Relaxed point defects in Y3Si2O6Cl5 (C2/m)

Each is one defect in a periodic cell, named by the atoms that it adds and removes. Nearby atoms may have rearranged, and its site needn't be the most stable one. Unless it was free, the lattice is the bulk crystal's, which may come from another functional.

F in place of one O atom (Cl20FO23Si8Y12, charge +1), loosely relaxed in r2SCAN:
64
Lattice="0 -10.386 0 -10.5757 0 0.0085 2.6551 0 -11.3108" pbc="T T T"
Y -0.132 -7.757 -11.3
O -2.749 -6.78 -11.283
Cl 0.544 -5.183 -11.29
Y -5.144 -7.813 -11.113
Si -7.82 -8.846 -9.708
Si -2.637 -3.65 -9.684
Si -7.922 -1.504 -9.693
Si -2.621 -6.682 -9.632
O 1.326 -8.126 -9.531
O -1.229 -2.912 -9.475
O -6.516 -2.251 -9.486
O -6.472 -8.088 -9.261
O -1.231 -7.433 -9.345
O -3.993 -2.876 -9.283
O 1.3 -2.278 -9.293
O -7.877 -10.363 -9.169
O -3.975 -7.464 -9.247
O -2.612 -5.166 -9.121
Cl -0.558 -10.375 -7.557
Y 0.07 -7.821 -7.612
Y -5.314 -2.576 -7.578
Y -0.01 -2.606 -7.579
Y -5.24 -7.758 -7.467
Cl -5.857 -5.178 -7.504
Cl 0.425 -5.223 -7.289
Cl -4.896 -10.371 -7.186
Cl -7.905 -8.122 -6.596
Cl -2.641 -2.924 -6.552
Cl -7.927 -2.244 -6.555
Cl -2.596 -7.496 -6.501
Cl 0.054 -8.11 -4.758
Cl -5.289 -2.887 -4.753
Cl 0.001 -2.286 -4.761
Cl -5.263 -7.393 -4.723
Cl -8.367 -5.184 -4.06
Cl -3.023 -10.385 -3.999
Y -7.84 -7.74 -3.895
Cl -7.419 -10.316 -3.744
Y -2.633 -7.78 -3.701
Cl -2.042 -5.23 -3.739
Y -2.677 -2.658 -3.74
Y -7.953 -2.547 -3.741
F -9.335 -8.078 -2.156
O -5.307 -5.222 -2.159
O 0.06 -0.015 -2.197
O -6.779 -7.47 -1.961
O -6.66 -2.918 -2.031
O -1.372 -2.29 -2.037
O -3.976 -7.5 -1.945
O -3.897 -2.961 -1.852
O -1.398 -8.158 -1.81
O -9.173 -2.28 -1.839
Si -0.038 -8.94 -1.586
Si -5.371 -6.742 -1.635
Si -5.307 -3.696 -1.626
Si -0.005 -1.548 -1.639
Cl -3.337 -10.36 -0.053
Cl -8.623 -5.292 -0.05
O -10.135 -8.859 -0.035
O -5.579 -3.736 0.004
Y -7.781 -2.7 0.001
Y -2.506 -2.516 -0.004
O -0.287 -1.45 -0.019
Cl -7.209 -0.021 0.005

F in place of one O atom (Cl20FO23Si8Y12, charge -1), loosely relaxed in r2SCAN:
64
Lattice="0 -10.386 0 -10.5757 0 0.0085 2.6551 0 -11.3108" pbc="T T T"
Y -5.336 -7.602 -11.255
Cl 0.741 -5.262 -11.287
O -2.346 -3.783 -11.293
Y -0.137 -2.755 -11.307
Y -5.405 -2.464 -11.284
O -7.642 -1.646 -11.295
Cl -4.624 -10.297 -11.239
Cl -5.9 -4.993 -10.74
Si -7.841 -8.833 -9.832
Si -2.689 -6.724 -9.694
Si -2.613 -3.702 -9.661
Si -7.902 -1.523 -9.678
O 1.307 -8.129 -9.542
O -1.262 -7.459 -9.518
O -3.972 -2.882 -9.425
O 1.272 -2.265 -9.424
O -7.938 -10.35 -9.292
O -6.537 -8.061 -9.304
O -4.041 -7.48 -9.269
O -1.238 -2.947 -9.279
O -6.521 -2.212 -9.222
O -2.649 -5.214 -9.102
Y 0.036 -7.789 -7.719
Y -5.216 -2.602 -7.559
Y 0.06 -2.568 -7.57
Cl -0.534 -10.371 -7.537
Y -5.31 -7.786 -7.499
Cl 0.447 -5.188 -7.373
Cl -5.758 -5.169 -7.261
Cl -4.859 -0.007 -7.227
Cl -2.64 -7.512 -6.601
Cl -7.988 -8.068 -6.54
Cl -2.605 -2.908 -6.539
Cl -7.919 -2.238 -6.54
Cl -0.105 -7.935 -4.881
Cl 0 -2.327 -4.755
Cl -5.27 -7.596 -4.713
Cl -5.262 -2.783 -4.729
Cl -8.172 -5.128 -4.312
Cl -3 -0.047 -4.08
Cl -7.522 -10.353 -3.805
Cl -2.137 -5.229 -3.818
Y -2.684 -7.819 -3.735
Y -7.888 -2.569 -3.716
Y -2.619 -2.642 -3.71
Y -8.271 -7.733 -3.502
O -5.387 -5.262 -2.187
O -0.22 -0.144 -2.093
O -1.382 -8.215 -1.987
O -6.69 -7.66 -1.979
O -3.944 -2.988 -2.018
O -9.214 -2.354 -2.02
Si 0.15 -8.928 -1.894
O -3.945 -7.471 -1.866
O -6.693 -2.968 -1.81
O -1.404 -2.453 -1.829
F -8.979 -6.633 -1.693
Si -5.391 -6.79 -1.629
Si -5.306 -3.754 -1.608
Si -0.028 -1.643 -1.614
O -10.23 -8.739 -0.152
Y -2.562 -7.859 -0.121
Cl -3.225 -0.095 -0.051
O -5.613 -6.644 -0.004

F in place of one O atom (Cl20FO23Si8Y12, atomic moments summing to 0.6 μB), loosely relaxed in r2SCAN:
64
Lattice="0 -10.386 0 -10.5757 0 0.0085 2.6551 0 -11.3108" pbc="T T T"
O -2.853 -6.783 -11.288
Cl 0.452 -5.226 -11.301
Cl -4.529 -0.053 -11.252
Y -5.128 -7.816 -11.098
Si -7.755 -8.822 -9.698
Si -2.591 -6.733 -9.659
Si -2.629 -3.693 -9.685
Si -7.92 -1.498 -9.698
O 1.394 -8.103 -9.492
O -1.231 -2.94 -9.46
O -6.517 -2.255 -9.485
O -1.198 -7.488 -9.417
O -3.994 -2.933 -9.279
O 1.301 -2.266 -9.281
O -7.843 -10.355 -9.194
O -6.429 -8.079 -9.17
O -3.938 -7.5 -9.212
O -2.575 -5.211 -9.137
Y 0.1 -7.813 -7.665
Cl -0.543 -10.365 -7.575
Y -5.314 -2.584 -7.586
Y -0.02 -2.584 -7.587
Cl -5.855 -5.174 -7.488
Y -5.209 -7.747 -7.429
Cl 0.424 -5.202 -7.295
Cl -4.89 -10.38 -7.167
Cl -7.893 -8.118 -6.555
Cl -2.648 -2.87 -6.555
Cl -7.934 -2.251 -6.55
Cl -2.603 -7.469 -6.517
Cl 0.025 -8.078 -4.843
Cl -5.301 -2.88 -4.758
Cl -0.002 -2.27 -4.765
Cl -5.303 -7.384 -4.7
Cl -8.369 -5.185 -4.051
Cl -3.029 -10.342 -3.989
Cl -7.372 -10.351 -3.755
Y -7.951 -7.785 -3.832
Cl -2.097 -5.157 -3.835
Y -2.648 -7.729 -3.722
Y -7.967 -2.553 -3.727
Y -2.702 -2.592 -3.737
O 0.026 -10.364 -2.166
F -9.416 -8.138 -2.169
O -5.305 -5.259 -2.155
O -1.338 -7.914 -1.997
O -6.804 -7.496 -1.964
O -6.668 -2.958 -2.033
O -1.379 -2.279 -2.043
O -4 -7.557 -1.929
O -3.907 -2.984 -1.872
O -9.186 -2.253 -1.84
Si -5.384 -6.785 -1.627
Si -5.308 -3.732 -1.631
Si -0.021 -1.51 -1.638
Si -0.209 -8.933 -1.432
Y -2.646 -7.981 -0.066
O -9.934 -8.739 0.007
Cl -8.633 -5.272 -0.024
O -5.567 -3.743 0.001
Y -7.773 -2.7 0
Y -2.503 -2.541 -0.007
O -0.302 -1.477 -0.015
Cl -3.549 -0.106 -0.034
